Relaxed surfaces of ZrPd5Si (P4/mmm)

Miller indices refer to the conventional cell with roughly a = 4.0 Å, c = 6.9 Å. A slab's termination, or an adsorbate's site, needn't be the most stable one. Unless it was free, the lattice is the bulk crystal's, which may come from another functional.

A (001) slab (20 Pd, 4 Si and 4 Zr atoms), relaxed in RPBE:
28
Lattice="5.7294 0 0 0 5.7294 0 0 0 28.9707" pbc="T T F"
Si 2.865 0 7.9
Pd 1.383 1.482 8.964
Pd 4.346 1.482 8.964
Pd 1.383 4.248 8.964
Pd 4.346 4.248 8.964
Zr 0 0 10.925
Zr 2.865 2.865 10.925
Pd 2.865 0 10.998
Pd 0 2.865 11.016
Pd 1.434 1.431 13.039
Pd 4.295 1.431 13.039
Pd 1.434 4.299 13.039
Pd 4.295 4.299 13.039
Si 2.865 0 14.492
Si 0 2.865 14.479
Pd 1.431 1.434 15.931
Pd 4.299 1.434 15.931
Pd 1.431 4.295 15.931
Pd 4.299 4.295 15.931
Zr 0 0 18.046
Pd 2.865 0 17.955
Pd 0 2.865 17.973
Zr 2.865 2.865 18.046
Pd 1.482 1.383 20.007
Pd 4.248 1.383 20.007
Pd 1.482 4.346 20.007
Pd 4.248 4.346 20.007
Si 0 2.865 21.071

A (001) slab with H added as an adsorbate (1 H, 40 Pd, 8 Si and 8 Zr atoms), relaxed in RPBE with the first 30 atoms held:
57
Lattice="5.7294 5.7294 0 -5.7294 5.7294 0 0 0 28.9707" pbc="T T F"
Si -2.865 5.729 6.65
Si 2.865 5.729 6.65
Pd -1.383 1.482 7.714
Pd 1.383 1.482 7.714
Pd -1.383 4.248 7.714
Pd 1.383 4.248 7.714
Pd -1.383 7.211 7.714
Pd 1.383 7.211 7.714
Pd -1.383 9.977 7.714
Pd 1.383 9.977 7.714
Zr 0 0 9.675
Zr -2.865 2.865 9.675
Zr 2.865 2.865 9.675
Pd -2.865 5.729 9.748
Zr 0 5.729 9.675
Pd 2.865 5.729 9.748
Pd 0 2.865 9.766
Pd 0 8.594 9.766
Pd -4.295 4.299 11.789
Pd -1.434 4.299 11.789
Pd 1.434 4.299 11.789
Pd 4.295 4.299 11.789
Pd -4.295 7.16 11.789
Pd -1.434 7.16 11.789
Pd 1.434 7.16 11.789
Pd 4.295 7.16 11.789
Si 0 2.865 13.229
Si -2.865 5.729 13.242
Si 2.865 5.729 13.242
Si 0 8.594 13.229
Pd -1.429 1.435 14.683
Pd 1.429 1.435 14.683
Pd -1.429 4.294 14.683
Pd 1.429 4.294 14.683
Pd -1.431 7.163 14.682
Pd 1.431 7.163 14.682
Pd -1.431 10.025 14.682
Pd 1.431 10.025 14.682
Pd 0 2.865 16.738
Pd -2.865 5.729 16.695
Pd 2.865 5.729 16.695
Pd 0 8.594 16.702
Zr 0 0.001 16.798
Zr -2.864 2.865 16.798
Zr 2.864 2.865 16.798
Zr 0 5.729 16.798
Pd -4.268 4.326 18.756
Pd 4.268 4.326 18.756
Pd -1.496 4.361 18.763
Pd 1.496 4.361 18.763
Pd -4.233 7.098 18.763
Pd -1.461 7.133 18.756
Pd 1.461 7.133 18.756
Pd 4.233 7.098 18.763
Si 0 2.865 19.769
Si 0 8.594 19.933
H 0 8.594 21.442

A (001) slab with H added as an adsorbate (1 H, 40 Pd, 8 Si and 8 Zr atoms), relaxed in RPBE with the first 30 atoms held:
57
Lattice="5.7294 5.7294 0 -5.7294 5.7294 0 0 0 28.9707" pbc="T T F"
Si -2.865 5.729 6.65
Si 2.865 5.729 6.65
Pd -1.383 1.482 7.714
Pd 1.383 1.482 7.714
Pd -1.383 4.248 7.714
Pd 1.383 4.248 7.714
Pd -1.383 7.211 7.714
Pd 1.383 7.211 7.714
Pd -1.383 9.977 7.714
Pd 1.383 9.977 7.714
Zr 0 0 9.675
Zr -2.865 2.865 9.675
Zr 2.865 2.865 9.675
Pd -2.865 5.729 9.748
Zr 0 5.729 9.675
Pd 2.865 5.729 9.748
Pd 0 2.865 9.766
Pd 0 8.594 9.766
Pd -4.295 4.299 11.789
Pd -1.434 4.299 11.789
Pd 1.434 4.299 11.789
Pd 4.295 4.299 11.789
Pd -4.295 7.16 11.789
Pd -1.434 7.16 11.789
Pd 1.434 7.16 11.789
Pd 4.295 7.16 11.789
Si 0 2.865 13.229
Si -2.865 5.729 13.242
Si 2.865 5.729 13.242
Si 0 8.594 13.229
Pd -1.43 1.434 14.685
Pd 1.43 1.434 14.689
Pd -1.43 4.295 14.689
Pd 1.43 4.295 14.685
Pd -1.43 7.164 14.689
Pd 1.43 7.164 14.685
Pd -1.43 10.024 14.685
Pd 1.43 10.025 14.689
Pd 0 2.865 16.734
Pd -2.865 5.729 16.689
Pd 2.865 5.729 16.711
Pd 0 8.594 16.734
Zr 2.865 2.883 16.79
Zr 0.019 5.729 16.79
Zr 5.711 5.729 16.79
Zr 2.865 8.576 16.79
Pd -4.251 4.344 18.767
Pd -1.479 4.344 18.767
Pd 1.474 4.338 18.763
Pd 4.256 4.338 18.763
Pd -4.251 7.115 18.767
Pd -1.479 7.115 18.767
Pd 1.474 7.12 18.763
Pd 4.256 7.12 18.763
H -2.865 5.729 19.214
Si 0 2.865 19.879
Si 0 8.594 19.879

A (001) slab with S added as an adsorbate (40 Pd, 1 S, 8 Si and 8 Zr atoms), relaxed in RPBE with the first 30 atoms held:
57
Lattice="5.7294 5.7294 0 -5.7294 5.7294 0 0 0 28.9707" pbc="T T F"
Si -2.865 5.729 6.65
Si 2.865 5.729 6.65
Pd -1.383 1.482 7.714
Pd 1.383 1.482 7.714
Pd -1.383 4.248 7.714
Pd 1.383 4.248 7.714
Pd -1.383 7.211 7.714
Pd 1.383 7.211 7.714
Pd -1.383 9.977 7.714
Pd 1.383 9.977 7.714
Zr 0 0 9.675
Zr -2.865 2.865 9.675
Zr 2.865 2.865 9.675
Pd -2.865 5.729 9.748
Zr 0 5.729 9.675
Pd 2.865 5.729 9.748
Pd 0 2.865 9.766
Pd 0 8.594 9.766
Pd -4.295 4.299 11.789
Pd -1.434 4.299 11.789
Pd 1.434 4.299 11.789
Pd 4.295 4.299 11.789
Pd -4.295 7.16 11.789
Pd -1.434 7.16 11.789
Pd 1.434 7.16 11.789
Pd 4.295 7.16 11.789
Si 0 2.865 13.229
Si -2.865 5.729 13.242
Si 2.865 5.729 13.242
Si 0 8.594 13.229
Pd -1.43 1.435 14.69
Pd 1.429 1.436 14.697
Pd -1.429 4.293 14.697
Pd 1.43 4.295 14.69
Pd -1.429 7.165 14.697
Pd 1.43 7.164 14.69
Pd -1.43 10.024 14.69
Pd 1.429 10.023 14.697
Pd -2.865 5.729 16.677
Pd 2.865 5.729 16.716
Pd 0 2.865 16.763
Zr 2.865 2.893 16.768
Zr 0.028 5.729 16.768
Zr 5.701 5.729 16.768
Pd 0 8.594 16.763
Zr 2.865 8.566 16.768
Pd -4.265 4.329 18.794
Pd -1.464 4.329 18.794
Pd 1.464 4.329 18.76
Pd 4.265 4.329 18.76
Pd -4.265 7.13 18.794
Pd -1.464 7.13 18.794
Pd 1.464 7.13 18.76
Pd 4.265 7.13 18.76
Si 0 2.865 19.966
Si 0 8.594 19.966
S -2.865 5.729 20.179

A (001) slab with S added as an adsorbate (40 Pd, 1 S, 8 Si and 8 Zr atoms), relaxed in RPBE with the first 30 atoms held:
57
Lattice="5.7294 5.7294 0 -5.7294 5.7294 0 0 0 28.9707" pbc="T T F"
Si -2.865 5.729 6.65
Si 2.865 5.729 6.65
Pd -1.383 1.482 7.714
Pd 1.383 1.482 7.714
Pd -1.383 4.248 7.714
Pd 1.383 4.248 7.714
Pd -1.383 7.211 7.714
Pd 1.383 7.211 7.714
Pd -1.383 9.977 7.714
Pd 1.383 9.977 7.714
Zr 0 0 9.675
Zr -2.865 2.865 9.675
Zr 2.865 2.865 9.675
Pd -2.865 5.729 9.748
Zr 0 5.729 9.675
Pd 2.865 5.729 9.748
Pd 0 2.865 9.766
Pd 0 8.594 9.766
Pd -4.295 4.299 11.789
Pd -1.434 4.299 11.789
Pd 1.434 4.299 11.789
Pd 4.295 4.299 11.789
Pd -4.295 7.16 11.789
Pd -1.434 7.16 11.789
Pd 1.434 7.16 11.789
Pd 4.295 7.16 11.789
Si 0 2.865 13.229
Si -2.865 5.729 13.242
Si 2.865 5.729 13.242
Si 0 8.594 13.229
Pd -1.43 1.433 14.682
Pd 1.431 1.435 14.683
Pd -1.429 4.294 14.681
Pd 1.431 4.296 14.682
Pd 4.295 4.298 14.68
Pd -1.432 7.165 14.681
Pd 1.43 7.165 14.688
Pd 1.429 10.027 14.681
Pd -0.001 2.866 16.736
Pd -2.865 5.732 16.69
Pd 2.87 5.725 16.708
Pd -0.013 8.607 16.715
Zr -0.009 0.009 16.786
Zr -2.862 2.865 16.785
Zr 2.854 2.875 16.787
Zr 0.001 5.729 16.787
Pd -4.246 4.298 18.706
Pd 1.47 4.361 18.745
Pd -4.237 7.106 18.733
Pd -1.434 7.111 18.711
Pd 4.234 7.127 18.744
Pd 4.261 4.341 18.771
Pd -1.498 4.364 18.771
Pd 1.488 7.107 18.764
Si -0.013 2.879 19.803
Si 0.058 8.534 19.91
S -1.008 9.66 21.27

A (001) slab with S added as an adsorbate (40 Pd, 1 S, 8 Si and 8 Zr atoms), relaxed in RPBE with the first 30 atoms held:
57
Lattice="5.7294 5.7294 0 -5.7294 5.7294 0 0 0 28.9707" pbc="T T F"
Si -2.865 5.729 6.65
Si 2.865 5.729 6.65
Pd -1.383 1.482 7.714
Pd 1.383 1.482 7.714
Pd -1.383 4.248 7.714
Pd 1.383 4.248 7.714
Pd -1.383 7.211 7.714
Pd 1.383 7.211 7.714
Pd -1.383 9.977 7.714
Pd 1.383 9.977 7.714
Zr 0 0 9.675
Zr -2.865 2.865 9.675
Zr 2.865 2.865 9.675
Pd -2.865 5.729 9.748
Zr 0 5.729 9.675
Pd 2.865 5.729 9.748
Pd 0 2.865 9.766
Pd 0 8.594 9.766
Pd -4.295 4.299 11.789
Pd -1.434 4.299 11.789
Pd 1.434 4.299 11.789
Pd 4.295 4.299 11.789
Pd -4.295 7.16 11.789
Pd -1.434 7.16 11.789
Pd 1.434 7.16 11.789
Pd 4.295 7.16 11.789
Si 0 2.865 13.229
Si -2.865 5.729 13.242
Si 2.865 5.729 13.242
Si 0 8.594 13.229
Pd -1.431 1.434 14.684
Pd 1.431 1.434 14.684
Pd -1.431 4.295 14.684
Pd 1.431 4.295 14.684
Pd -1.429 7.165 14.684
Pd 1.429 7.165 14.684
Pd -1.429 10.023 14.684
Pd 1.429 10.023 14.684
Pd 0 2.865 16.721
Pd -2.865 5.729 16.695
Pd 2.865 5.729 16.695
Pd 0 8.594 16.744
Zr 0 5.736 16.793
Zr -2.859 8.594 16.793
Zr 2.859 8.594 16.793
Zr 0 11.453 16.793
Pd -1.454 4.318 18.736
Pd 1.454 4.318 18.736
Pd -4.232 4.362 18.75
Pd 4.232 4.362 18.75
Pd -4.276 7.141 18.736
Pd -1.498 7.097 18.75
Pd 1.498 7.097 18.75
Pd 4.276 7.141 18.736
Si 0 8.594 19.777
Si 0 2.865 19.983
S 0 2.865 21.983
